Relaxed structures from a DFT study of these cases:
- the reaction [C4H9S]* + Ru(EtCp)2 → EtCp* + [C4H9S]Ru(EtCp) (Ru(EtCp)2 = bis(ethylcyclopentadienyl)ruthenium) at a full inhibitor layer of butanethiol (bound by BuSH + OH* → C4H9S* + H2O; 3.1 per nm²), less one molecule per cell, on amorphous Ta2O5 with 4.7 OH per nm²
- bis(ethylcyclopentadienyl)ruthenium adsorbed on a full inhibitor layer of butanethiol (bound by BuSH + OH* → C4H9S* + H2O; 3.1 per nm²), less one molecule per cell, on amorphous Ta2O5 with 4.7 OH per nm²
- the reaction O-H* + Ru(EtCp)2 → O-Ru(EtCp)* + EtCpH (Ru(EtCp)2 = bis(ethylcyclopentadienyl)ruthenium) at a full inhibitor layer of butanethiol (bound by BuSH + OH* → C4H9S* + H2O; 3.1 per nm²), less one molecule per cell, on amorphous Ta2O5 with 4.7 OH per nm²
- the reaction [C4H9S]* + Ru(EtCp)2 → EtCp* + [C4H9S]Ru(EtCp) (Ru(EtCp)2 = bis(ethylcyclopentadienyl)ruthenium) at a full inhibitor layer of butanethiol (bound by BuSH + OH* → C4H9S* + H2O; 3.1 per nm²) on amorphous Ta2O5 with 4.7 OH per nm²
- the reaction O-H* + Ru(EtCp)2 → O-Ru(EtCp)* + EtCpH (Ru(EtCp)2 = bis(ethylcyclopentadienyl)ruthenium) at a full inhibitor layer of butanethiol (bound by BuSH + OH* → C4H9S* + H2O; 3.1 per nm²) on amorphous Ta2O5 with 4.7 OH per nm²
- bis(ethylcyclopentadienyl)ruthenium adsorbed on a full inhibitor layer of butanethiol (bound by BuSH + OH* → C4H9S* + H2O; 3.1 per nm²) on amorphous Ta2O5 with 4.7 OH per nm²

They can include metastable forms and reference structures, such as a clean host or a free molecule. Learned potentials proposed many of the starting structures, and made any amorphous part.

A slab (C19H44O62S3Ta24), relaxed in r2SCAN+rVV10 with the first 49 atoms held:
152
Lattice="11.1278 0 0 -0.443 11.4116 0 0 0 32.5" pbc="T T F"
H 3.724 9.519 6
H 2.882 7.387 6.176
O 2.842 9.295 6.318
O 2.924 6.495 6.567
H 0.595 9.244 6.573
H 1.854 0.684 7.546
O 0.745 9.534 7.479
H 6.773 5.905 7.679
O 9.882 7.999 7.74
O 7.698 6.181 7.752
O 4.599 10.291 7.785
O 2.536 0.328 8.125
O 4.84 5.154 8.054
Ta 2.679 9.712 8.248
Ta 3.183 6.081 8.387
O 7.596 0.341 8.471
O 9.711 10.951 8.577
H 5.228 4.593 8.747
O 1.61 5.16 8.701
O 10.525 2.332 8.774
O 10.202 5.142 8.752
Ta 9.133 6.652 8.841
O 3.209 7.957 8.753
Ta 5.841 0.005 9.033
O 1.934 2.64 8.963
Ta 10.502 9.309 9.037
O 4.866 1.625 9.154
Ta 9.224 1.087 9.33
Ta 0.371 3.85 9.551
O 7.918 2.576 9.663
O 1.227 9.525 9.707
Ta 3.028 1.444 9.814
O 8.508 8.423 9.819
O 3.427 10.754 9.916
O -0.254 7.551 10.129
O 3.652 5.793 10.381
O 8.093 5.995 10.474
O 5.946 4.169 10.618
O 5.814 10.594 10.649
Ta 7.89 4.029 10.814
O 9.86 3.814 10.904
O 9.649 0.663 11.041
O 5.704 8.032 10.97
O 10.435 9.963 11.014
O 1.763 1.004 11.234
O 3.557 2.826 11.165
O 1.224 3.877 11.188
Ta 7.494 7.897 11.373
O 2.809 8.551 11.393
Ta 4.317 4.597 11.559
Ta 0.803 8.436 11.557
Ta 4.367 9.513 11.554
Ta -0.229 11.407 12.228
O 1.31 6.819 12.512
O 7.646 9.398 12.497
O 3.788 11.16 12.499
O -0.072 2.038 12.585
O 7.991 3.489 12.588
Ta 1.922 2.732 12.705
O 10.208 8.064 12.68
O 1.011 9.992 12.709
O 2.885 4.629 12.937
Ta 9.969 3.575 13.03
O 5.375 5.395 12.963
O 9.953 5.404 12.985
O 7.656 6.803 13.003
O 4.824 8.932 13.297
O 3.574 2.281 13.589
O 9.693 10.993 13.647
O 1.613 0.882 13.774
O 0.778 3.928 13.871
Ta 3.47 0.378 14.042
Ta 1.694 5.796 14.084
Ta 9.608 7.023 14.066
O 7.426 0.269 14.229
Ta 8.125 10.18 14.202
Ta 6.482 5.892 14.39
O 2.928 7.206 14.615
O 9.364 3.205 14.829
O 0.095 6.607 14.936
O 8.641 8.459 14.951
O 3.01 10.083 14.988
O 8.354 5.701 15.137
Ta 4.124 8.551 15.058
O 4.871 0.855 15.312
O 5.606 7.164 15.35
O 6.377 4.358 15.499
O 6.04 9.748 15.499
H 3.017 2.666 15.726
Ta 6.578 0.499 15.999
Ta 8.163 3.886 16.118
H 1.326 2.902 16.175
S 2.623 4.952 16.225
H 6.294 9.255 16.292
O 7.29 2.174 16.367
C 2.355 3.159 16.438
S 8.581 10.993 16.623
H 10.556 5.631 17.008
H 2.943 0.635 17.23
H 10.174 8.437 17.201
H 7.795 8.793 17.251
H 10.825 3.017 17.529
C 9.831 5.007 17.512
S 3.773 8.78 17.497
H 4.485 6.483 17.729
C 8.416 9.549 17.739
O 5.601 11.34 17.735
C 2.714 2.694 17.838
C 9.978 3.633 17.791
H 1.374 1.018 17.916
H 8.106 6.386 17.854
H -0.011 10.553 17.919
H 5.044 10.553 17.92
C 2.448 1.205 18.027
H 3.775 2.901 18.017
C 8.536 5.399 17.959
C 9.755 8.91 18.094
H 5.76 4.393 18.269
C 8.781 3.176 18.389
C 4.247 7.281 18.434
C 7.88 4.272 18.516
H 2.151 3.265 18.586
H 7.889 9.911 18.624
H 8.564 2.152 18.65
H 2.214 6.69 18.688
C -0.342 9.858 18.694
H 9.543 8.107 18.812
H 5.138 7.512 19.025
H 0.541 9.274 18.969
C 6.487 4.238 19.076
H 6.184 2.086 19.158
C 3.084 6.873 19.327
C 2.936 0.691 19.374
H 4.019 0.807 19.455
H 3.689 4.826 19.46
H 2.265 11.043 19.501
H 9.463 11.314 19.621
H 6.372 5.101 19.739
C 6.158 2.953 19.821
C 10.27 10.632 19.9
H 2.823 7.704 19.992
C 3.377 5.621 20.143
H 2.474 1.244 20.197
H 5.157 3.012 20.249
H 1.321 4.958 20.276
H -0.066 11.232 20.352
H 6.864 2.779 20.636
H 9.883 9.957 20.669
H 4.221 5.805 20.818
C 2.165 5.16 20.941
H 2.376 4.247 21.501
H 1.848 5.924 21.654

A molecule (C11H18RuS), relaxed in r2SCAN+rVV10:
31
C11H18RuS
C 2.376 0.921 1.384
C 2.219 1.839 0.18
C 1.118 1.368 -0.764
C 0.854 2.201 -2.003
S -0.491 1.343 -2.894
H 1.453 0.88 1.966
H 2.613 -0.098 1.068
H 3.174 1.261 2.045
H 3.16 1.894 -0.376
H 1.99 2.857 0.51
H 1.396 0.326 -1.085
H 0.172 1.315 -0.164
H 1.742 2.267 -2.636
H 0.546 3.216 -1.741
Ru -0.576 -0.287 -1.319
C -0.378 -2.327 -0.621
C -1.191 -1.619 0.311
C -0.918 -1.469 1.774
C -1.515 -0.214 2.398
C -2.313 -1.096 -0.421
C -2.212 -1.513 -1.792
C -0.993 -2.256 -1.919
H 0.557 -2.815 -0.391
H -1.31 -2.351 2.296
H 0.165 -1.485 1.929
H -1.173 0.682 1.878
H -1.232 -0.131 3.448
H -2.605 -0.227 2.352
H -3.104 -0.489 -0.008
H -2.917 -1.296 -2.58
H -0.609 -2.697 -2.827

A slab (C26H54O63RuS3Ta24), relaxed in r2SCAN+rVV10 with the first 49 atoms held:
171
Lattice="11.1278 0 0 -0.443 11.4116 0 0 0 30" pbc="T T F"
H 3.724 9.519 6
H 2.882 7.387 6.176
O 2.842 9.295 6.318
O 2.924 6.495 6.567
H 0.595 9.244 6.573
H 1.854 0.684 7.546
O 0.745 9.534 7.479
H 6.773 5.905 7.679
O 9.882 7.999 7.74
O 7.698 6.181 7.752
O 4.599 10.291 7.785
O 2.536 0.328 8.125
O 4.84 5.154 8.054
Ta 2.679 9.712 8.248
Ta 3.183 6.081 8.387
O 7.596 0.341 8.471
O 9.711 10.951 8.577
H 5.228 4.593 8.747
O 1.61 5.16 8.701
O 10.525 2.332 8.774
O 10.202 5.142 8.752
Ta 9.133 6.652 8.841
O 3.209 7.957 8.753
Ta 5.841 0.005 9.033
O 1.934 2.64 8.963
Ta 10.502 9.309 9.037
O 4.866 1.625 9.154
Ta 9.224 1.087 9.33
Ta 0.371 3.85 9.551
O 7.918 2.576 9.663
O 1.227 9.525 9.707
Ta 3.028 1.444 9.814
O 8.508 8.423 9.819
O 3.427 10.754 9.916
O -0.254 7.551 10.129
O 3.652 5.793 10.381
O 8.093 5.995 10.474
O 5.946 4.169 10.618
O 5.814 10.594 10.649
Ta 7.89 4.029 10.814
O 9.86 3.814 10.904
O 9.649 0.663 11.041
O 5.704 8.032 10.97
O 10.435 9.963 11.014
O 1.763 1.004 11.234
O 3.557 2.826 11.165
O 1.224 3.877 11.188
Ta 7.494 7.897 11.373
O 2.809 8.551 11.393
Ta 4.315 4.6 11.551
Ta 0.808 8.434 11.557
Ta 4.365 9.519 11.553
Ta -0.226 11.402 12.236
O 1.313 6.796 12.472
O 7.665 9.392 12.485
O 3.773 11.165 12.513
O -0.05 2.038 12.584
O 8.011 3.523 12.598
Ta 1.94 2.726 12.713
O 10.245 8.069 12.722
O 1.013 9.99 12.715
O 2.898 4.626 12.928
O 5.391 5.441 12.904
Ta 10.015 3.602 12.997
O 9.971 5.428 13.008
O 7.702 6.812 13.017
O 4.828 8.947 13.281
O 3.584 2.293 13.617
O 9.696 11.012 13.662
O 1.638 0.883 13.782
O 0.801 3.931 13.881
O 7.33 0.258 14.1
Ta 3.497 0.391 14.07
Ta 1.71 5.819 14.065
Ta 9.621 7.052 14.11
Ta 8.099 10.214 14.19
Ta 6.5 5.88 14.337
O 2.881 7.306 14.543
O 9.412 3.184 14.805
O 0.118 6.598 14.947
O 8.687 8.524 14.977
Ta 4.137 8.573 15.051
O 3.049 10.119 15.08
O 8.362 5.694 15.189
O 5.605 7.15 15.24
O 4.929 0.892 15.3
O 6.35 4.278 15.367
O 6.066 9.702 15.411
H 3.215 2.788 15.81
Ta 6.639 0.472 15.934
Ta 8.111 3.82 15.98
H -0.34 9.851 15.97
S 2.859 5.135 16.133
O 8.159 11.01 16.107
H 6.397 9.201 16.169
O 7.363 2.137 16.46
C 2.839 3.384 16.64
H 10.816 4.88 16.832
H 1.819 3.065 16.87
H 8.574 10.589 16.892
C -0.02 10.149 16.957
H 10.68 0.793 17.183
H 4.794 3.407 17.5
H 4.897 6.228 17.516
S 4.084 8.479 17.523
H 1.192 8.396 17.616
O 5.647 11.222 17.615
C -0.305 11.397 17.598
C 3.765 3.245 17.842
C 0.803 9.38 17.83
H 5.13 10.406 17.808
H 3.832 1.088 17.853
C 10.521 5.031 17.872
H 6.207 7.368 17.869
H 10.461 6.11 18.039
C 5.17 7.113 18.093
S 8.822 4.342 18.158
H 8.515 7.329 18.169
H 7.136 9.667 18.157
H 1.378 4.751 18.513
C 3.655 1.908 18.558
H 0.4 3.29 18.623
H 3.553 4.049 18.559
C 0.392 4.371 18.807
Ru 10.028 9.763 18.836
H 2.631 1.785 18.921
C 8.581 8.119 18.903
C 7.873 9.356 18.879
C 0.347 11.386 18.865
C 1.046 10.146 19.016
H 5.659 1.955 19.378
H 7.569 0.445 19.533
H 5.766 4.86 19.473
H 0.77 0.763 19.601
C 4.988 6.863 19.578
C 4.631 1.814 19.722
H 3.946 6.584 19.768
H 1.88 7.652 19.835
H 2.974 9.959 19.838
H 6.954 6.063 19.928
C 8.222 10.124 20.037
C 5.914 5.76 20.08
H 5.174 7.787 20.141
C 9.368 8.103 20.091
H 4.581 0.841 20.214
C 1.939 9.794 20.163
H 9.771 1.334 20.252
C 0.177 4.632 20.289
C 8.058 0.028 20.416
H 10.009 7.297 20.409
H 4.42 2.584 20.471
H 0.23 5.71 20.472
H 10.302 4.308 20.587
C 1.8 8.361 20.662
C 9.153 9.335 20.784
H 2.233 4.251 20.86
C 9.029 1.047 20.999
H 1.182 2.843 20.996
H 1.753 10.495 20.982
C 1.226 3.926 21.138
H 0.832 8.215 21.141
H 6.811 11.249 21.14
H 8.497 1.948 21.31
H 2.583 8.12 21.384
C 5.68 5.433 21.548
H 4.65 5.106 21.719
H 9.618 9.619 21.716
H 9.559 0.653 21.868
H 6.342 4.635 21.89
H 1.089 4.128 22.201
H 5.857 6.309 22.177

A slab (C26H54O63RuS3Ta24), relaxed in r2SCAN+rVV10 with the first 49 atoms held:
171
Lattice="11.1278 0 0 -0.443 11.4116 0 0 0 30" pbc="T T F"
H 3.724 9.519 6
H 2.882 7.387 6.176
O 2.842 9.295 6.318
O 2.924 6.495 6.567
H 0.595 9.244 6.573
H 1.854 0.684 7.546
O 0.745 9.534 7.479
H 6.773 5.905 7.679
O 9.882 7.999 7.74
O 7.698 6.181 7.752
O 4.599 10.291 7.785
O 2.536 0.328 8.125
O 4.84 5.154 8.054
Ta 2.679 9.712 8.248
Ta 3.183 6.081 8.387
O 7.596 0.341 8.471
O 9.711 10.951 8.577
H 5.228 4.593 8.747
O 1.61 5.16 8.701
O 10.525 2.332 8.774
O 10.202 5.142 8.752
Ta 9.133 6.652 8.841
O 3.209 7.957 8.753
Ta 5.841 0.005 9.033
O 1.934 2.64 8.963
Ta 10.502 9.309 9.037
O 4.866 1.625 9.154
Ta 9.224 1.087 9.33
Ta 0.371 3.85 9.551
O 7.918 2.576 9.663
O 1.227 9.525 9.707
Ta 3.028 1.444 9.814
O 8.508 8.423 9.819
O 3.427 10.754 9.916
O -0.254 7.551 10.129
O 3.652 5.793 10.381
O 8.093 5.995 10.474
O 5.946 4.169 10.618
O 5.814 10.594 10.649
Ta 7.89 4.029 10.814
O 9.86 3.814 10.904
O 9.649 0.663 11.041
O 5.704 8.032 10.97
O 10.435 9.963 11.014
O 1.763 1.004 11.234
O 3.557 2.826 11.165
O 1.224 3.877 11.188
Ta 7.494 7.897 11.373
O 2.809 8.551 11.393
Ta 4.315 4.606 11.555
Ta 0.804 8.425 11.562
Ta 4.367 9.514 11.561
Ta -0.222 11.392 12.239
O 1.315 6.817 12.509
O 7.653 9.393 12.499
O 3.799 11.164 12.53
O -0.036 2.023 12.582
O 8.007 3.512 12.588
Ta 1.953 2.719 12.708
O 10.22 8.064 12.706
O 1.008 9.979 12.72
O 2.9 4.621 12.936
O 5.368 5.488 12.897
Ta 10.026 3.594 12.975
O 9.954 5.422 12.986
O 7.682 6.811 13.008
O 4.828 8.919 13.291
O 3.593 2.299 13.641
O 9.695 11.002 13.668
O 1.66 0.868 13.779
O 0.788 3.931 13.846
Ta 3.523 0.401 14.085
Ta 1.708 5.801 14.098
Ta 9.611 7.032 14.092
O 7.345 0.245 14.168
Ta 8.111 10.194 14.204
Ta 6.491 5.881 14.335
O 2.954 7.195 14.609
O 9.4 3.141 14.762
O 0.097 6.579 14.931
O 8.66 8.495 14.973
O 3.069 10.092 15.042
O 8.346 5.66 15.141
Ta 4.156 8.548 15.07
O 6.329 4.23 15.285
O 5.618 7.119 15.318
O 4.936 0.869 15.36
O 6.044 9.681 15.47
H 1.935 2.676 15.724
Ta 8.082 3.775 15.911
Ta 6.645 0.441 15.997
H 10.74 9.399 16.003
S 2.593 4.944 16.225
H 1.216 8.69 16.194
H 6.385 9.188 16.232
O 8.172 10.955 16.161
O 7.387 2.115 16.517
C 1.893 3.304 16.615
C 0.397 9.168 16.724
H 0.837 3.426 16.873
H 8.478 10.451 16.928
H 2.401 0.616 17.058
H 0.766 10.114 17.126
H 4.635 6.254 17.448
H 3.725 2.636 17.521
H 10.794 7.265 17.459
S 3.935 8.56 17.536
C 2.652 2.635 17.75
O 5.683 11.2 17.689
C -0.116 8.265 17.845
H 5.182 10.377 17.883
C 2.179 1.201 17.961
S 8.915 4.55 17.968
H 8.198 7.341 17.976
H 1.087 1.189 18.063
C 4.685 7.028 18.213
H 5.735 7.22 18.446
C 8.459 8.281 18.442
C 9.785 8.827 18.489
H 0.68 8.143 18.587
H 2.523 3.214 18.672
H 6.863 3.538 18.768
H 3.917 0.525 19.058
C 7.571 9.18 19.118
C 2.83 0.53 19.163
H 8.558 1.789 19.182
C 7.815 3.792 19.232
H 2.893 6.351 19.157
C 9.701 10.08 19.186
H 4.654 4.568 19.323
H 6.509 9.054 19.262
H 2.062 10.904 19.27
C 3.924 6.581 19.449
H 10.531 10.744 19.383
C 8.34 10.297 19.572
C 8.449 2.596 19.913
H 7.63 4.601 19.942
H 6.293 0.837 19.963
H 2.584 1.063 20.086
H 10.346 5.311 20.088
C 4.566 5.353 20.083
H 7.954 11.145 20.111
H 9.456 2.865 20.247
H 3.878 7.396 20.18
H 5.604 2.415 20.313
H 5.587 5.605 20.394
Ru 9.067 8.497 20.533
H 0.682 6.137 20.567
C 6.229 1.619 20.724
H 2.768 4.537 20.966
C 10.871 5.726 20.952
C 7.615 2.126 21.108
C 3.774 4.832 21.273
H 0.581 3.793 21.501
H 5.704 1.211 21.589
H 8.166 1.335 21.626
H 7.983 5.972 21.566
C 10.057 6.825 21.551
H 4.251 3.962 21.73
H 7.528 2.949 21.828
C 8.649 6.786 21.816
C 0.03 4.614 21.964
H 3.67 5.601 22.043
H 0.446 8.394 22.033
C 10.546 8.061 22.077
H 10.226 4.21 22.366
C 8.277 7.985 22.497
C 9.453 8.778 22.655
H 0.619 4.988 22.804
H 7.284 8.246 22.83
H 9.507 9.747 23.128

A slab (C26H54O63RuS3Ta24), relaxed in r2SCAN+rVV10 with the first 49 atoms held:
171
Lattice="11.1278 0 0 -0.443 11.4116 0 0 0 30" pbc="T T F"
H 3.724 9.519 6
H 2.882 7.387 6.176
O 2.842 9.295 6.318
O 2.924 6.495 6.567
H 0.595 9.244 6.573
H 1.854 0.684 7.546
O 0.745 9.534 7.479
H 6.773 5.905 7.679
O 9.882 7.999 7.74
O 7.698 6.181 7.752
O 4.599 10.291 7.785
O 2.536 0.328 8.125
O 4.84 5.154 8.054
Ta 2.679 9.712 8.248
Ta 3.183 6.081 8.387
O 7.596 0.341 8.471
O 9.711 10.951 8.577
H 5.228 4.593 8.747
O 1.61 5.16 8.701
O 10.525 2.332 8.774
O 10.202 5.142 8.752
Ta 9.133 6.652 8.841
O 3.209 7.957 8.753
Ta 5.841 0.005 9.033
O 1.934 2.64 8.963
Ta 10.502 9.309 9.037
O 4.866 1.625 9.154
Ta 9.224 1.087 9.33
Ta 0.371 3.85 9.551
O 7.918 2.576 9.663
O 1.227 9.525 9.707
Ta 3.028 1.444 9.814
O 8.508 8.423 9.819
O 3.427 10.754 9.916
O -0.254 7.551 10.129
O 3.652 5.793 10.381
O 8.093 5.995 10.474
O 5.946 4.169 10.618
O 5.814 10.594 10.649
Ta 7.89 4.029 10.814
O 9.86 3.814 10.904
O 9.649 0.663 11.041
O 5.704 8.032 10.97
O 10.435 9.963 11.014
O 1.763 1.004 11.234
O 3.557 2.826 11.165
O 1.224 3.877 11.188
Ta 7.494 7.897 11.373
O 2.809 8.551 11.393
Ta 4.314 4.605 11.552
Ta 0.807 8.429 11.558
Ta 4.365 9.52 11.551
Ta -0.223 11.398 12.238
O 1.307 6.805 12.487
O 7.673 9.384 12.499
O 3.772 11.167 12.509
O -0.046 2.031 12.579
O 8.003 3.512 12.589
Ta 1.944 2.722 12.713
O 10.226 8.064 12.713
O 1.011 9.982 12.717
O 2.899 4.622 12.927
O 5.37 5.492 12.889
Ta 10.014 3.588 12.991
O 9.951 5.417 13.011
O 7.688 6.81 13.02
O 4.842 8.952 13.282
O 3.569 2.296 13.653
O 9.705 11.004 13.674
O 1.636 0.873 13.774
O 0.794 3.931 13.867
O 7.346 0.226 14.123
Ta 3.5 0.386 14.072
Ta 1.71 5.809 14.079
Ta 9.62 7.039 14.1
Ta 8.12 10.191 14.207
Ta 6.483 5.882 14.334
O 2.934 7.253 14.535
O 9.393 3.137 14.771
O 0.112 6.599 14.938
O 8.696 8.501 15.001
Ta 4.146 8.563 15.041
O 3.035 10.095 15.053
O 8.333 5.674 15.19
O 4.96 0.855 15.273
O 6.328 4.222 15.264
O 5.598 7.124 15.295
O 6.067 9.677 15.439
H 1.954 2.824 15.85
Ta 8.072 3.783 15.926
Ta 6.649 0.441 15.957
O 8.155 10.979 16.135
S 2.761 5.086 16.171
H 6.402 9.197 16.208
H -0.176 10.326 16.173
O 7.399 2.107 16.503
C 2.293 3.403 16.709
H 10.49 1.381 16.803
H 4.358 2.85 16.76
H 8.667 10.736 16.936
C 0.075 10.89 17.06
H 8.893 6.639 17.251
C 0.045 0.787 17.392
C 3.478 2.736 17.401
H 1.441 3.498 17.387
H 0.194 6.008 17.363
H 3.284 1.658 17.478
S 3.977 8.564 17.512
O 5.608 11.196 17.619
H 6.057 7.337 17.748
H 5.069 10.383 17.79
H 4.644 6.324 18.02
S 8.834 4.366 18.081
C 9.309 6.152 18.132
H 1.527 9.545 18.093
C 0.99 10.481 18.073
C 5.082 7.3 18.244
C 10.803 6.377 18.252
H -0.18 7.468 18.255
H 8.058 8.813 18.489
C 0.67 1.177 18.613
H 3.791 4.382 18.746
H 5.942 3.195 18.778
C 3.776 3.289 18.789
H 2.323 6.175 18.862
C 1.537 0.119 19.042
H 8.793 6.535 19.015
Ru 10.164 10.829 19.011
H 7.249 11.341 19.002
H 0.518 2.114 19.13
H 5.177 1.695 19.277
C 5.103 2.784 19.345
C 8.455 9.469 19.252
H 0.33 4.689 19.414
H 2.953 3.025 19.465
C 0.3 5.78 19.508
C 8.031 10.809 19.519
C 1.701 6.325 19.748
C 5.233 7.532 19.738
H 6.894 6.163 19.85
H 1.667 7.401 19.942
H 5.758 8.479 19.908
H 3.366 0.659 19.953
H 2.857 9.59 20.056
C 2.435 0.154 20.238
H 4.244 7.637 20.196
C 9.468 9.134 20.204
H 9.987 8.191 20.287
H 5.241 3.068 20.391
H 5.372 5.485 20.367
H 10.79 5.988 20.376
C 5.984 6.391 20.415
H 8.837 1.981 20.48
H 2.187 5.841 20.598
C 8.778 11.312 20.626
C 2.331 10.192 20.8
H 1.973 0.781 21.007
H 1.426 9.653 21.087
C 9.658 10.268 21.051
C 9.025 1.238 21.261
H 6.929 0.957 21.746
H 2.977 10.277 21.675
H 9.946 1.54 21.769
C 6.34 6.713 21.859
H 6.99 7.591 21.911
H 10.354 10.335 21.875
C 7.858 1.229 22.251
H 6.858 5.88 22.339
H 5.442 6.93 22.444
H 7.722 2.213 22.704
H 8.028 0.506 23.051

A slab (C12H36O63S3Ta24), relaxed in r2SCAN+rVV10 with the first 49 atoms held:
138
Lattice="11.1278 0 0 -0.443 11.4116 0 0 0 30" pbc="T T F"
H 3.724 9.519 6
H 2.882 7.387 6.176
O 2.842 9.295 6.318
O 2.924 6.495 6.567
H 0.595 9.244 6.573
H 1.854 0.684 7.546
O 0.745 9.534 7.479
H 6.773 5.905 7.679
O 9.882 7.999 7.74
O 7.698 6.181 7.752
O 4.599 10.291 7.785
O 2.536 0.328 8.125
O 4.84 5.154 8.054
Ta 2.679 9.712 8.248
Ta 3.183 6.081 8.387
O 7.596 0.341 8.471
O 9.711 10.951 8.577
H 5.228 4.593 8.747
O 1.61 5.16 8.701
O 10.525 2.332 8.774
O 10.202 5.142 8.752
Ta 9.133 6.652 8.841
O 3.209 7.957 8.753
Ta 5.841 0.005 9.033
O 1.934 2.64 8.963
Ta 10.502 9.309 9.037
O 4.866 1.625 9.154
Ta 9.224 1.087 9.33
Ta 0.371 3.85 9.551
O 7.918 2.576 9.663
O 1.227 9.525 9.707
Ta 3.028 1.444 9.814
O 8.508 8.423 9.819
O 3.427 10.754 9.916
O -0.254 7.551 10.129
O 3.652 5.793 10.381
O 8.093 5.995 10.474
O 5.946 4.169 10.618
O 5.814 10.594 10.649
Ta 7.89 4.029 10.814
O 9.86 3.814 10.904
O 9.649 0.663 11.041
O 5.704 8.032 10.97
O 10.435 9.963 11.014
O 1.763 1.004 11.234
O 3.557 2.826 11.165
O 1.224 3.877 11.188
Ta 7.494 7.897 11.373
O 2.809 8.551 11.393
Ta 4.316 4.609 11.554
Ta 0.804 8.428 11.559
Ta 4.366 9.516 11.558
Ta -0.217 11.397 12.233
O 1.3 6.813 12.499
O 7.655 9.397 12.494
O 3.793 11.171 12.525
O -0.038 2.027 12.589
O 8.001 3.506 12.587
Ta 1.954 2.722 12.713
O 10.206 8.065 12.701
O 1.008 9.979 12.716
O 2.904 4.622 12.936
O 5.366 5.513 12.881
Ta 10.011 3.587 12.994
O 9.939 5.417 13.018
O 7.683 6.82 13.018
O 4.823 8.929 13.287
O 3.592 2.301 13.662
O 9.708 11.004 13.663
O 1.663 0.87 13.777
O 0.788 3.938 13.842
Ta 3.526 0.399 14.086
Ta 1.701 5.805 14.092
Ta 9.613 7.044 14.098
O 7.388 0.263 14.172
Ta 8.124 10.196 14.189
Ta 6.482 5.891 14.33
O 2.961 7.187 14.585
O 9.396 3.167 14.781
O 0.104 6.62 14.932
O 8.691 8.514 15.002
O 3.03 10.084 15.035
Ta 4.137 8.553 15.061
O 6.321 4.217 15.234
O 8.321 5.688 15.188
O 5.603 7.124 15.311
O 4.962 0.821 15.36
O 6.063 9.68 15.43
H 1.407 2.872 15.841
Ta 8.051 3.793 15.928
Ta 6.671 0.429 16.004
O 8.206 10.963 16.148
S 2.561 4.968 16.227
H 6.385 9.174 16.188
O 7.403 2.111 16.511
C 1.811 3.37 16.722
H 3.739 2.438 16.799
H 8.501 10.436 16.896
H 8.711 6.706 17.273
C 2.846 2.503 17.428
H 0.969 3.591 17.385
H 0.015 6.096 17.429
H 2.446 1.484 17.525
S 3.961 8.585 17.522
H 5.896 7.143 17.749
O 5.803 11.131 17.697
H 4.38 6.267 17.946
H 5.233 10.35 17.884
S 8.683 4.435 18.104
C 9.119 6.229 18.163
C 4.912 7.18 18.223
C 10.61 6.472 18.308
H 10.755 7.561 18.304
H 3.509 4.078 18.716
H 5.299 2.357 18.826
C 3.236 3.022 18.807
H 2.131 6.082 18.892
H 8.578 6.605 19.036
C 4.39 2.245 19.423
H 4.168 1.176 19.476
H 2.359 2.988 19.464
H 0.04 4.798 19.534
C 0.09 5.891 19.578
C 5.048 7.31 19.731
H 6.552 5.764 19.839
C 1.533 6.337 19.771
H 1.591 7.42 19.902
H 5.688 8.168 19.97
H 4.929 5.212 20.164
H 4.071 7.52 20.175
C 5.622 6.039 20.349
H 4.613 2.591 20.434
H 10.613 6.191 20.442
H 1.986 5.863 20.644
C 5.871 6.178 21.844
H 6.594 6.971 22.051
H 6.26 5.252 22.272
H 4.948 6.43 22.372
